Relaxed structures from a DFT study of interstitial H in amorphous Ga-Zn oxide (Ga:Zn = 1:2)

They can include metastable forms and reference structures, such as a clean host or a free molecule. Learned potentials proposed many of the starting structures, and made any amorphous part.

A periodic cell (Ga24HO84Zn48, charge +1), relaxed in r2SCAN:
157
Lattice="12.6194 0 0 0 12.6194 0 0 0 12.6194" pbc="T T T"
O 3.063 0.087 0.113
O 3.099 3.256 0.234
Ga 9.889 0.61 0.341
Zn 1.939 1.719 0.317
Zn 11.837 10.347 0.305
O 8.394 12.196 0.307
Zn 3.435 7.542 0.449
O 1.644 8.534 0.464
O 6.789 9.403 0.49
Ga 2.434 10.934 0.474
Zn 4.77 0.534 1.018
O 11.898 3.746 1.05
Zn 7.638 7.711 0.957
Zn 8.39 10.401 0.993
O 2.247 6.005 1.075
O 9.46 8.591 1.051
Ga 5.2 9.774 1.252
Ga 6.007 3.653 1.437
O 11.715 7.065 1.519
Ga 3.106 4.505 1.629
Ga 0.997 7.229 1.614
O 0.775 1.176 1.743
O 4.885 5.08 1.826
O 10.269 1.428 1.944
O 5.348 2.041 2.03
Ga 11.943 2.215 2.083
O 4.439 8.261 2.092
O 11.857 9.86 2.112
O 5.212 11.446 2.126
Zn 11.345 5.202 2.205
O 2.166 10.944 2.283
Ga 10.711 8.496 2.431
O 7.474 3.84 2.518
O 7.335 6.964 2.734
O 8.137 10.407 2.932
Zn 5.33 6.563 3.041
Zn 1.54 0.056 3.053
Zn 0.884 9.756 3.081
Zn 6.841 11.86 3.124
O 2.77 3.627 3.18
O 7.938 0.695 3.357
Ga 8 5.341 3.446
O 9.82 5.343 3.447
O 1.497 7.729 3.373
Zn 4.162 2.337 3.545
Ga 9.673 1.145 3.737
O 0.052 5.293 3.691
Zn 8.002 8.577 3.688
O 3.311 0.647 3.819
Zn 7.264 2.399 3.815
Zn 4.036 11.473 3.771
O 11.92 2.591 3.865
Zn 3.444 8.412 3.866
Zn 1.017 3.61 3.969
O 10.008 8.724 4.114
Zn 9.48 10.849 4.251
O 10.628 12.324 4.278
Zn 10.631 3.925 4.496
Ga 0.747 6.606 4.736
O 4.402 6.986 4.809
O 6.526 8.828 4.838
O 3.316 10.067 4.849
O 9.123 2.568 4.874
O 6.785 5.372 4.862
O 0.383 9.625 4.911
O 5.691 2.268 5.025
O 5.784 11.814 5.011
O 1.149 12.202 4.974
Zn 2.281 1.079 5.494
Zn 11.315 9.075 5.577
Zn 11.919 12.362 5.648
O 1.607 2.85 5.679
Zn 6.219 7.103 5.667
Ga 1.747 10.5 5.699
Ga 6.653 10.35 5.797
O 1.905 5.862 5.942
O 8.458 10.739 5.936
Ga 5.46 0.721 6.045
Zn 6.107 3.948 6.028
O 12.077 7.273 6.049
O 11.056 3.995 6.412
Zn 2.72 4.222 6.384
Zn 3.41 7.002 6.537
O 3.741 0.847 6.8
Zn 12.58 2.829 6.772
Zn 9.267 3.185 6.828
O 11.154 10.658 6.784
Zn 11.193 5.776 7.047
O 12.151 0.998 7.053
O 2.114 8.429 7.061
O 4.421 3.825 7.175
O 7.555 4.01 7.341
O 7.168 7.15 7.379
O 6.19 9.965 7.521
Ga 9.422 10.653 7.501
O 1.694 11.043 7.501
Ga 0.515 7.723 7.63
O 6.249 0.507 7.708
Ga 7.845 5.619 8.166
Zn 2.959 12.297 8.151
Zn 3.938 2.285 8.306
O 9.684 5.768 8.297
O 4.084 6.554 8.275
Zn 12.467 10.873 8.307
Zn 10.889 0.654 8.396
Zn 7.967 0.799 8.42
O 1.089 3.218 8.42
O 0.014 6.139 8.431
Ga 7.219 8.695 8.398
O 9.561 2.152 8.514
Zn 2.635 9.611 8.502
O 9.362 12.126 8.544
O 9.037 9.165 8.563
Zn 5.014 4.957 8.712
O 12.302 8.971 8.713
Zn 5.754 11.461 8.666
Zn 0.996 1.576 9.412
Ga 0.712 4.734 9.378
O 2.91 1.068 9.494
O 3.978 11.049 9.461
O 12.444 12.457 9.516
O 6.648 5.604 9.685
Zn 10.635 8.581 9.688
O 4.7 3.283 9.943
Zn 3.091 6.859 9.887
Ga 10.365 5.419 9.992
O 6.228 8.661 9.979
O 2.47 8.693 10.141
O 6.947 11.229 10.167
O 7.506 1.624 10.301
Ga 9.16 2.495 10.283
O 2.185 5.221 10.326
O 11.827 4.376 10.401
H 6.928 10.304 10.467
O 9.086 4.258 10.648
Zn 4.364 9.344 10.699
O 10.117 7.021 10.757
Ga 6.134 7.058 10.845
Zn 3.771 12.547 10.884
Ga 5.914 2.359 10.993
Zn 3.246 3.923 11.129
Zn 0.936 9.009 11.235
O 0.592 1.676 11.422
O 4.387 7.209 11.41
Ga 12.607 12.516 11.363
Zn 7.578 4.865 11.527
O 11.644 9.103 11.458
Zn 7.234 12.523 11.49
O 10.221 1.851 11.613
O 5.416 0.725 11.701
Zn 11.783 3.101 11.858
O 1.034 11.03 11.879
O 7.231 6.558 12.189
O 6.452 3.527 12.284
Zn 10.721 7.661 12.407
O 3.99 10.087 12.478
O 11.243 12.098 12.483

A periodic cell (Ga24HO84Zn48, charge +1), relaxed in HSE06:
157
Lattice="12.6194 0 0 0 12.6194 0 0 0 12.6194" pbc="T T T"
O 3.07 0.104 0.108
O 3.081 3.269 0.235
Ga 9.895 0.609 0.334
Zn 1.928 1.725 0.318
Zn 11.846 10.36 0.301
O 8.412 12.186 0.284
Zn 3.428 7.536 0.458
O 1.636 8.511 0.475
O 6.779 9.402 0.507
Ga 2.441 10.966 0.476
Zn 4.786 0.53 1.013
Zn 7.636 7.709 0.951
Zn 8.38 10.399 0.993
O 11.876 3.743 1.051
O 2.249 6 1.093
O 9.46 8.587 1.053
Ga 5.19 9.774 1.256
Ga 6.005 3.658 1.436
O 11.715 7.066 1.525
Ga 3.108 4.501 1.637
Ga 0.994 7.213 1.629
O 0.774 1.194 1.753
O 4.883 5.078 1.831
O 10.273 1.418 1.938
O 5.336 2.053 2.019
Ga 11.935 2.218 2.083
O 4.439 8.264 2.095
O 11.854 9.857 2.103
O 5.209 11.443 2.127
Zn 11.344 5.203 2.215
O 2.154 10.957 2.275
Ga 10.714 8.499 2.422
O 7.466 3.844 2.516
O 7.341 6.96 2.732
O 8.141 10.405 2.932
Zn 5.331 6.565 3.045
Zn 1.541 0.065 3.053
Zn 0.881 9.753 3.07
Zn 6.841 11.843 3.142
O 2.776 3.631 3.187
O 7.925 0.699 3.31
Ga 7.998 5.339 3.442
O 1.497 7.738 3.376
Zn 4.163 2.333 3.539
O 9.813 5.32 3.451
Ga 9.651 1.129 3.717
O 0.077 5.317 3.669
Zn 8.011 8.575 3.68
O 3.31 0.651 3.83
Zn 7.261 2.392 3.804
Zn 4.038 11.482 3.773
O 11.924 2.612 3.853
Zn 3.447 8.412 3.874
Zn 1.018 3.626 3.975
O 10.02 8.725 4.104
Zn 9.485 10.835 4.255
O 10.612 12.325 4.267
Zn 10.606 3.896 4.499
Ga 0.758 6.61 4.736
O 4.416 6.999 4.82
O 6.552 8.825 4.847
O 3.304 10.078 4.841
O 9.114 2.538 4.871
O 6.791 5.368 4.859
O 0.39 9.637 4.907
O 5.701 2.257 5.029
O 5.794 11.807 5.018
O 1.141 12.219 4.975
Zn 2.284 1.087 5.5
Zn 11.331 9.068 5.571
Zn 11.905 12.373 5.634
O 1.597 2.853 5.688
Zn 6.24 7.101 5.666
Ga 1.742 10.527 5.683
Ga 6.664 10.344 5.801
O 1.922 5.859 5.922
O 8.46 10.742 5.937
Ga 5.464 0.713 6.045
Zn 6.112 3.941 6.027
O 12.087 7.268 6.046
O 11.041 3.998 6.409
Zn 2.722 4.218 6.376
Zn 3.408 7 6.547
O 3.749 0.838 6.798
Zn 12.568 2.824 6.781
Zn 9.265 3.18 6.833
O 11.15 10.657 6.775
O 12.113 1 7.045
Zn 11.189 5.773 7.053
O 2.109 8.41 7.075
O 4.422 3.817 7.175
O 7.557 4.019 7.34
O 7.177 7.146 7.389
O 6.201 9.954 7.518
Ga 9.425 10.651 7.497
O 1.703 11.039 7.491
Ga 0.507 7.721 7.63
O 6.248 0.495 7.706
Ga 7.849 5.619 8.171
Zn 2.971 12.288 8.152
Zn 3.961 2.271 8.306
O 9.683 5.765 8.31
O 4.089 6.542 8.282
Zn 12.472 10.873 8.287
Zn 10.877 0.648 8.407
Zn 7.963 0.793 8.428
O 1.05 3.22 8.438
O 0.018 6.135 8.421
Ga 7.229 8.691 8.399
O 9.547 2.146 8.522
Zn 2.63 9.603 8.496
O 9.354 12.117 8.539
O 9.04 9.168 8.556
Zn 5.017 4.947 8.712
O 12.295 8.972 8.699
Zn 5.765 11.44 8.666
Zn 1.002 1.581 9.426
Ga 0.701 4.741 9.388
O 2.91 1.067 9.486
O 3.984 11.052 9.459
O 12.444 12.456 9.512
O 6.648 5.607 9.684
Zn 10.639 8.586 9.693
Zn 3.094 6.861 9.888
O 4.701 3.274 9.953
Ga 10.357 5.424 10.004
O 6.24 8.661 9.976
O 2.469 8.695 10.138
O 6.953 11.218 10.169
O 7.502 1.632 10.305
Ga 9.153 2.499 10.286
O 2.181 5.221 10.321
O 11.825 4.402 10.421
H 6.931 10.296 10.463
O 9.086 4.257 10.655
Zn 4.354 9.343 10.71
O 10.127 7.025 10.761
Ga 6.133 7.062 10.837
Zn 3.778 12.557 10.879
Ga 5.916 2.361 11.003
Zn 3.246 3.931 11.131
Zn 0.952 9.007 11.263
O 0.584 1.671 11.424
O 4.391 7.227 11.411
Ga 12.606 12.513 11.353
Zn 7.575 4.87 11.53
O 11.653 9.107 11.461
Zn 7.242 12.521 11.479
O 10.211 1.853 11.611
O 5.426 0.725 11.699
Zn 11.771 3.106 11.859
O 1.039 11.04 11.889
O 7.231 6.566 12.175
O 6.447 3.533 12.285
Zn 10.729 7.673 12.408
O 3.981 10.095 12.488
O 11.248 12.105 12.472

A periodic cell (Ga24O84Zn48), relaxed in r2SCAN:
156
Lattice="12.6194 0 0 0 12.6194 0 0 0 12.6194" pbc="T T T"
O 3.132 0.103 0.122
O 3.163 3.231 0.207
Ga 9.903 0.595 0.311
Zn 1.979 1.725 0.324
Zn 11.906 10.369 0.333
O 8.419 12.143 0.284
Zn 3.476 7.519 0.486
O 1.676 8.499 0.52
O 6.829 9.402 0.533
Ga 2.495 10.96 0.478
Zn 4.858 0.513 1.022
Zn 7.668 7.695 0.969
Zn 8.455 10.369 1.029
O 11.924 3.74 1.069
O 2.292 5.975 1.085
O 9.503 8.576 1.077
Ga 5.234 9.744 1.291
Ga 6.068 3.633 1.482
O 11.757 7.055 1.543
Ga 3.161 4.472 1.603
O 0.774 1.14 1.698
Ga 1.046 7.175 1.671
O 10.296 1.383 1.937
O 4.934 5.053 1.869
O 5.386 2.024 2.046
Ga 11.962 2.197 2.08
O 4.484 8.233 2.133
O 11.902 9.861 2.137
O 5.252 11.427 2.146
Zn 11.38 5.19 2.234
O 2.209 10.933 2.282
Ga 10.764 8.487 2.448
O 7.514 3.828 2.588
O 7.38 6.954 2.75
Zn 1.557 0.048 3.02
O 8.181 10.398 2.958
O 2.772 3.565 3.118
Zn 5.376 6.51 3.129
Zn 0.951 9.71 3.077
Zn 6.881 11.845 3.146
O 7.957 0.703 3.329
O 1.578 7.695 3.416
Zn 4.182 2.328 3.549
Ga 8.034 5.346 3.489
O 9.855 5.336 3.478
Ga 9.689 1.126 3.734
O 0.134 5.325 3.663
Zn 8.037 8.565 3.709
O 3.318 0.639 3.791
Zn 4.052 11.477 3.762
Zn 7.298 2.386 3.887
O 11.951 2.596 3.855
Zn 3.509 8.399 3.917
Zn 1.062 3.64 3.985
O 10.054 8.706 4.129
Zn 9.529 10.818 4.277
O 10.646 12.314 4.291
Zn 10.624 3.884 4.502
Ga 0.829 6.569 4.794
O 6.526 8.82 4.817
O 9.155 2.526 4.918
O 6.784 5.407 4.883
O 4.441 6.977 4.876
O 0.451 9.574 4.914
O 3.362 10.075 4.861
O 1.146 12.175 4.922
O 5.693 2.273 5.032
O 5.838 11.822 5.021
Zn 2.237 1.079 5.461
Zn 11.377 9.05 5.586
O 1.621 2.854 5.669
Ga 1.78 10.521 5.677
Zn 11.937 12.366 5.657
Zn 6.251 7.141 5.759
Ga 6.663 10.328 5.798
O 8.477 10.658 5.932
Ga 5.416 0.712 6.028
O 1.941 5.754 6.002
Zn 6.121 3.959 6.058
O 12.137 7.256 6.079
O 11.094 4.022 6.384
Zn 3.436 6.895 6.592
O 3.678 0.75 6.718
Zn 12.581 2.841 6.747
Zn 2.663 4.088 6.69
O 11.202 10.653 6.759
Zn 9.318 3.171 6.922
O 12.337 0.977 7.04
Zn 11.24 5.768 7.087
O 2.181 8.358 7.124
O 4.49 3.724 7.244
O 7.619 4.086 7.325
O 7.241 7.266 7.447
O 6.145 9.977 7.506
Ga 9.473 10.723 7.478
O 1.711 11.001 7.489
Ga 0.553 7.728 7.669
O 6.022 0.699 7.802
Zn 2.882 12.328 8.148
Ga 7.893 5.694 8.172
O 9.436 12.368 8.214
Zn 4.418 2.04 8.326
O 9.735 5.801 8.337
O 4.137 6.439 8.315
Zn 12.489 10.897 8.3
Zn 11.009 0.806 8.386
O 1.141 3.293 8.376
O 0.043 6.16 8.486
Ga 7.257 8.848 8.496
Zn 2.652 9.591 8.535
O 10.01 2.443 8.607
O 9.09 9.29 8.613
Zn 7.762 0.431 8.73
O 12.329 8.997 8.716
Zn 5.615 11.417 8.687
Zn 5.099 4.857 8.76
Zn 1.117 1.649 9.403
Ga 0.766 4.761 9.423
O 3.013 1.085 9.485
O 3.902 11.027 9.506
O 12.504 12.474 9.502
O 6.713 5.598 9.702
Zn 10.677 8.622 9.712
O 7.15 11.463 9.766
Zn 3.163 6.821 9.921
O 4.859 3.184 9.998
Ga 10.419 5.445 10.032
O 6.185 8.663 9.991
O 7.631 1.739 10.232
O 2.505 8.645 10.174
Ga 9.28 2.551 10.258
O 2.272 5.164 10.352
O 11.912 4.451 10.485
Zn 4.406 9.328 10.73
O 9.199 4.291 10.78
Ga 6.168 7.057 10.844
O 10.158 7.065 10.769
Zn 3.823 12.575 10.892
Ga 6.081 2.276 11.068
Zn 3.359 3.828 11.071
Zn 0.999 8.985 11.294
Ga 0.03 12.53 11.346
O 0.656 1.688 11.395
Zn 7.244 12.143 11.449
Zn 7.613 4.854 11.538
O 4.429 7.168 11.456
O 11.708 9.113 11.491
O 10.281 1.85 11.628
O 5.545 0.62 11.716
Zn 11.818 3.108 11.869
O 1.082 11.045 11.901
O 7.27 6.561 12.188
O 6.544 3.493 12.344
Zn 10.778 7.669 12.425
O 11.27 12.088 12.446
O 4.03 10.068 12.509

A periodic cell (Ga24HO84Zn48, charge -1), relaxed in r2SCAN:
157
Lattice="12.6194 0 0 0 12.6194 0 0 0 12.6194" pbc="T T T"
O 2.996 0.103 0.073
Zn 1.89 1.766 0.15
O 3.097 3.251 0.133
Ga 9.834 0.654 0.291
Zn 3.405 7.529 0.322
O 6.748 9.405 0.289
Zn 11.773 10.421 0.305
O 1.643 8.554 0.44
Ga 2.345 10.938 0.448
O 8.312 12.274 0.362
Zn 7.577 7.677 0.914
Zn 8.464 10.351 0.859
Zn 4.686 0.512 1.024
O 11.821 3.797 0.962
O 2.237 6.021 0.98
Ga 5.141 9.762 1.085
O 9.42 8.426 1.164
Ga 5.958 3.61 1.418
O 0.661 1.266 1.516
Ga 3.048 4.487 1.545
O 11.774 7.112 1.559
Ga 1.054 7.291 1.679
O 4.831 5.039 1.768
O 10.202 1.46 1.894
O 4.436 8.227 1.942
O 5.287 2.014 2.015
Ga 11.858 2.284 2.021
O 5.166 11.386 2.031
O 11.794 9.967 2.122
Zn 11.347 5.239 2.169
O 2.145 11.038 2.244
O 7.424 3.78 2.496
Ga 10.767 8.504 2.475
O 7.272 6.898 2.687
Zn 1.621 0.348 2.821
O 8.08 10.352 2.783
Zn 5.282 6.54 2.942
O 2.691 3.501 3.025
Zn 6.808 11.832 3.031
Zn 0.588 10.53 3.331
O 7.905 0.66 3.369
Ga 7.967 5.28 3.416
O 9.78 5.33 3.367
O 1.577 7.466 3.434
Zn 4.117 2.308 3.571
Zn 8.022 8.525 3.613
Ga 9.654 1.172 3.712
O 12.607 5.124 3.683
Zn 3.356 8.282 3.75
Zn 3.859 11.343 3.656
O 3.323 0.581 3.772
Zn 7.226 2.356 3.825
O 11.823 2.523 3.821
Zn 1.02 3.505 3.985
O 9.986 8.767 4.107
Zn 9.415 10.804 4.157
O 10.52 12.298 4.226
Zn 10.671 3.999 4.483
O 0.869 12.236 4.466
O 4.39 6.888 4.716
Ga 0.705 6.429 4.777
O 6.55 8.724 4.784
O 3.347 9.896 4.797
O 9.097 2.594 4.853
O 6.796 5.247 4.863
O 0.438 9.505 4.89
O 5.741 11.719 4.917
O 5.638 2.161 5.012
Zn 2.113 0.71 5.473
Zn 11.895 12.282 5.539
O 1.587 2.585 5.599
Zn 6.179 6.993 5.572
Zn 11.399 8.917 5.621
Ga 6.587 10.27 5.706
O 11.921 7.088 5.798
O 8.383 10.693 5.843
O 1.905 5.525 5.862
Ga 1.897 9.79 5.933
Ga 5.333 0.57 5.975
Zn 6.087 3.825 6.029
O 11.066 4.028 6.402
Zn 3.313 6.75 6.418
Zn 12.506 2.756 6.612
Zn 2.557 3.887 6.629
O 11.144 10.628 6.631
O 3.617 0.541 6.702
Zn 9.285 3.136 6.818
O 2.064 8.229 6.948
O 12.18 0.918 6.957
Zn 11.278 5.846 7.07
O 4.411 3.572 7.17
O 7.217 7.063 7.248
O 1.564 11.056 7.225
Ga 9.444 10.687 7.337
O 7.54 3.939 7.356
O 6.184 9.888 7.459
O 5.98 0.501 7.768
Ga 7.853 5.563 8.122
O 4.12 6.37 8.14
Zn 12.484 10.932 8.144
Zn 4.229 1.885 8.221
Ga 7.338 8.626 8.177
Zn 2.886 11.958 8.165
Zn 10.882 0.728 8.318
O 1.082 3.271 8.267
O 9.689 5.787 8.282
Ga 0.884 7.969 8.326
O 9.343 12.211 8.305
O 9.809 2.317 8.53
O 0.103 6.279 8.477
O 9.078 9.232 8.462
Zn 5.024 4.758 8.624
Zn 7.692 0.38 8.683
O 12.147 9.11 8.735
Zn 5.642 11.237 8.717
Zn 1.036 1.557 9.218
Ga 0.688 4.746 9.304
O 2.898 0.936 9.375
O 12.419 12.481 9.419
O 6.595 5.575 9.623
O 3.937 11.022 9.592
Zn 3.106 6.717 9.702
Zn 10.559 8.647 9.745
O 4.721 3.147 9.882
O 1.999 8.35 9.88
O 6.672 8.572 9.896
Ga 10.331 5.439 9.981
O 7.058 11.439 10.004
Ga 9.163 2.535 10.198
O 7.513 1.666 10.252
O 11.816 4.414 10.348
O 2.197 5.12 10.262
Zn 3.689 9.351 10.517
O 9.043 4.295 10.649
Ga 6.063 7.072 10.703
O 10.06 7.032 10.777
Zn 7.712 9.841 10.899
Zn 3.74 12.563 10.869
Ga 5.936 2.346 10.996
Zn 3.242 3.772 10.98
O 4.301 7.47 11.146
O 0.573 1.705 11.252
Zn 0.812 8.933 11.284
Ga 12.567 12.538 11.256
Zn 7.526 4.908 11.502
O 11.555 9.091 11.544
Zn 7.165 12.537 11.534
O 10.178 1.897 11.578
O 5.384 0.735 11.716
H 9.089 9.931 11.668
Zn 11.766 3.102 11.78
O 0.964 11.024 11.823
O 6.948 6.534 12.197
O 6.45 3.523 12.273
O 3.855 10.076 12.375
O 11.186 12.144 12.379
Zn 10.655 7.635 12.457

A periodic cell (Ga24HO84Zn48, charge -1), relaxed in HSE06:
157
Lattice="12.6194 0 0 0 12.6194 0 0 0 12.6194" pbc="T T T"
O 3.007 0.116 0.063
O 3.083 3.262 0.137
Zn 1.886 1.769 0.153
Ga 9.849 0.652 0.29
Zn 3.399 7.523 0.328
O 6.744 9.414 0.295
Zn 11.796 10.433 0.305
O 8.34 12.264 0.334
O 1.637 8.53 0.442
Ga 2.357 10.967 0.442
Zn 7.576 7.681 0.909
Zn 8.448 10.359 0.875
Zn 4.704 0.509 1.018
O 11.797 3.795 0.965
O 2.237 6.015 0.996
Ga 5.136 9.761 1.082
O 9.419 8.433 1.164
Ga 5.954 3.615 1.415
O 0.667 1.29 1.529
Ga 3.051 4.484 1.553
O 11.771 7.116 1.564
Ga 1.05 7.278 1.685
O 4.83 5.04 1.767
O 10.21 1.45 1.896
O 4.44 8.229 1.938
O 5.275 2.025 2.005
Ga 11.853 2.291 2.023
O 5.157 11.381 2.029
O 11.791 9.973 2.121
Zn 11.347 5.243 2.182
O 2.134 11.05 2.231
O 7.417 3.784 2.49
Ga 10.769 8.512 2.463
O 7.279 6.894 2.683
Zn 1.607 0.348 2.829
O 8.075 10.347 2.799
Zn 5.285 6.539 2.944
O 2.703 3.512 3.036
Zn 6.794 11.808 3.065
O 7.884 0.662 3.316
Zn 0.588 10.524 3.333
Ga 7.965 5.276 3.409
O 9.773 5.302 3.372
O 1.572 7.478 3.434
Zn 4.116 2.3 3.564
Zn 8.028 8.517 3.613
Zn 3.834 11.343 3.639
Ga 9.622 1.148 3.692
O 0.007 5.143 3.669
O 3.315 0.581 3.778
Zn 7.22 2.351 3.81
O 11.844 2.544 3.812
Zn 3.357 8.278 3.751
Zn 1.027 3.522 3.988
O 9.996 8.758 4.097
Zn 9.419 10.784 4.17
O 10.499 12.296 4.225
Zn 10.651 3.965 4.485
O 0.863 12.236 4.469
O 4.398 6.897 4.721
O 9.09 2.563 4.845
Ga 0.708 6.436 4.775
O 6.571 8.717 4.798
O 3.333 9.9 4.789
O 6.794 5.24 4.852
O 0.442 9.508 4.896
O 5.753 11.71 4.93
O 5.645 2.15 5.012
Zn 2.112 0.72 5.473
Zn 11.881 12.29 5.529
O 1.581 2.593 5.608
Zn 6.194 6.986 5.571
Zn 11.404 8.909 5.614
Ga 6.595 10.26 5.714
O 11.926 7.082 5.8
O 1.913 5.536 5.855
Ga 1.896 9.793 5.936
O 8.384 10.685 5.851
Ga 5.334 0.563 5.972
Zn 6.087 3.817 6.025
O 11.053 4.022 6.401
Zn 3.31 6.762 6.427
Zn 12.502 2.751 6.622
Zn 2.553 3.897 6.626
O 11.138 10.621 6.632
O 3.624 0.535 6.697
Zn 9.281 3.13 6.821
O 12.149 0.918 6.951
O 2.062 8.238 6.957
Zn 11.276 5.841 7.069
O 4.41 3.569 7.17
O 1.573 11.056 7.226
O 7.539 3.947 7.348
O 7.222 7.056 7.255
Ga 9.444 10.679 7.34
O 6.189 9.878 7.459
O 5.983 0.498 7.76
Ga 7.855 5.56 8.124
O 4.113 6.36 8.148
Zn 12.489 10.933 8.134
Zn 4.237 1.88 8.214
Ga 7.34 8.619 8.177
Zn 2.899 11.955 8.162
Zn 10.869 0.718 8.324
O 1.069 3.276 8.278
O 9.687 5.778 8.29
Ga 0.883 7.972 8.33
O 9.335 12.199 8.302
O 9.778 2.297 8.537
O 0.111 6.28 8.475
O 9.074 9.228 8.459
Zn 5.023 4.753 8.624
Zn 7.696 0.392 8.684
O 12.154 9.114 8.739
Zn 5.656 11.23 8.714
Zn 1.045 1.564 9.233
Ga 0.685 4.753 9.31
O 2.903 0.937 9.369
O 12.42 12.487 9.418
O 6.598 5.575 9.621
O 3.95 11.024 9.589
Zn 3.104 6.717 9.711
Zn 10.564 8.654 9.75
O 4.72 3.149 9.893
O 1.999 8.35 9.881
O 6.666 8.564 9.886
Ga 10.329 5.44 9.986
O 7.061 11.447 10.003
Ga 9.161 2.54 10.206
O 7.511 1.678 10.258
O 11.814 4.42 10.348
O 2.191 5.12 10.263
Zn 3.686 9.354 10.518
O 9.047 4.296 10.658
Ga 6.063 7.07 10.696
O 10.087 7.031 10.776
Zn 7.698 9.842 10.89
Zn 3.755 12.57 10.86
Ga 5.935 2.353 11
Zn 3.244 3.785 10.988
O 4.307 7.467 11.148
Ga 12.573 12.539 11.248
O 0.573 1.703 11.255
Zn 0.82 8.927 11.296
Zn 7.524 4.907 11.504
Zn 7.18 12.557 11.523
O 10.174 1.897 11.58
O 11.565 9.099 11.551
H 9.093 9.902 11.645
O 5.395 0.741 11.715
Zn 11.759 3.11 11.781
O 0.974 11.034 11.825
O 6.965 6.547 12.178
O 6.442 3.53 12.273
O 3.847 10.076 12.379
O 11.206 12.155 12.382
Zn 10.655 7.652 12.456

A periodic cell (Ga24O84Zn48), relaxed in r2SCAN:
156
Lattice="12.6194 0 0 0 12.6194 0 0 0 12.6194" pbc="T T T"
O 3.054 0.135 0.083
Zn 1.952 1.799 0.17
O 3.139 3.303 0.169
O 8.496 12.147 0.201
Ga 9.939 0.648 0.255
Zn 3.402 7.556 0.346
Zn 11.845 10.464 0.331
O 1.633 8.598 0.434
O 6.783 9.469 0.396
Ga 2.398 10.977 0.447
O 11.819 3.841 0.941
Zn 7.657 7.681 0.935
Zn 4.746 0.549 1.038
O 2.216 6.063 0.995
O 9.428 8.617 1.098
Zn 8.467 10.462 1.096
Ga 5.117 9.788 1.194
Ga 5.936 3.67 1.429
O 0.718 1.35 1.544
Ga 3.042 4.543 1.577
O 11.741 7.168 1.555
Ga 1.041 7.346 1.682
O 10.224 1.494 1.848
O 4.824 5.102 1.8
O 5.299 2.063 2.041
Ga 11.875 2.33 2.003
O 4.438 8.243 1.985
O 11.829 10.005 2.141
O 5.172 11.423 2.083
Zn 11.347 5.275 2.162
O 2.157 11.082 2.241
O 7.429 3.845 2.471
Ga 10.756 8.578 2.472
O 7.306 6.961 2.704
Zn 1.627 0.393 2.852
O 8.013 10.379 2.942
Zn 5.313 6.54 3.029
O 2.696 3.558 3.059
O 7.915 0.713 3.238
Zn 6.767 11.88 3.183
Ga 7.977 5.32 3.42
O 9.788 5.376 3.371
O 1.553 7.5 3.441
Zn 0.619 10.56 3.357
Zn 4.108 2.345 3.58
Ga 9.656 1.211 3.663
O 12.592 5.141 3.692
Zn 8.022 8.529 3.724
Zn 3.832 11.376 3.674
O 3.332 0.614 3.817
Zn 7.218 2.387 3.764
O 11.807 2.545 3.807
Zn 3.343 8.288 3.784
Zn 1.011 3.513 3.986
O 9.989 8.802 4.112
Zn 9.42 10.835 4.246
O 10.511 12.336 4.197
Zn 10.69 4.039 4.475
O 0.876 12.27 4.487
O 9.084 2.626 4.806
O 6.754 5.314 4.829
Ga 0.688 6.455 4.781
O 4.38 6.916 4.765
O 3.349 9.922 4.802
O 6.543 8.747 4.871
O 0.448 9.542 4.919
O 5.66 2.202 4.995
O 5.759 11.751 4.981
Zn 2.14 0.712 5.519
Zn 11.877 12.339 5.521
O 1.58 2.588 5.602
Zn 11.409 8.956 5.648
Zn 6.154 7.027 5.661
O 11.908 7.119 5.806
Ga 6.597 10.296 5.785
O 1.881 5.562 5.883
O 8.386 10.751 5.909
Ga 5.36 0.639 5.986
Zn 6.07 3.879 5.996
Ga 1.912 9.829 5.953
O 11.051 4.053 6.415
Zn 3.3 6.77 6.455
Zn 12.506 2.784 6.612
Zn 2.55 3.916 6.603
O 11.138 10.675 6.644
O 3.666 0.575 6.748
Zn 9.263 3.202 6.747
O 12.085 0.971 6.948
O 2.085 8.271 6.969
Zn 11.263 5.882 7.079
O 4.404 3.605 7.153
O 1.605 11.13 7.22
O 7.53 3.989 7.312
O 7.202 7.1 7.318
Ga 9.449 10.707 7.404
O 6.221 9.942 7.545
O 6.106 0.597 7.739
Ga 7.846 5.583 8.142
Zn 12.515 10.987 8.122
Zn 4.167 1.953 8.231
O 1.111 3.297 8.25
O 4.114 6.385 8.175
Zn 2.958 11.939 8.204
Zn 10.859 0.71 8.343
O 9.685 5.787 8.305
Ga 0.904 8 8.336
Ga 7.366 8.669 8.259
Zn 7.887 0.808 8.422
O 9.326 12.187 8.43
O 9.534 2.203 8.466
O 0.094 6.322 8.495
O 9.131 9.199 8.458
Zn 5.011 4.765 8.627
O 12.197 9.17 8.748
Zn 5.795 11.431 8.704
Zn 1.084 1.602 9.227
Ga 0.697 4.772 9.282
O 2.925 0.935 9.398
O 12.457 12.545 9.405
O 4.062 11.057 9.604
O 6.601 5.508 9.652
Zn 3.099 6.737 9.737
Zn 10.597 8.661 9.711
O 4.687 3.167 9.895
O 2.024 8.391 9.893
O 6.663 8.478 9.944
Ga 10.361 5.477 9.995
O 7.074 11.369 10.118
Ga 9.171 2.583 10.222
O 7.509 1.732 10.277
O 11.809 4.375 10.281
O 2.169 5.151 10.287
Zn 3.695 9.385 10.5
O 9.094 4.327 10.703
Ga 6.034 6.971 10.714
O 10.13 7.07 10.794
Zn 3.818 12.587 10.885
Ga 5.914 2.396 11.015
Zn 3.226 3.822 11.013
O 4.305 7.467 11.183
Zn 6.861 9.897 11.177
Ga 0.054 12.571 11.234
O 0.647 1.752 11.258
Zn 0.807 9.009 11.261
Zn 7.302 0.048 11.449
O 10.242 1.875 11.511
O 11.534 9.201 11.529
Zn 7.582 4.92 11.575
O 5.457 0.762 11.749
Zn 11.817 3.121 11.768
O 1.067 11.049 11.767
O 6.986 6.565 12.22
O 6.42 3.585 12.283
O 3.921 10.085 12.395
O 11.358 12.211 12.43
Zn 10.73 7.702 12.457
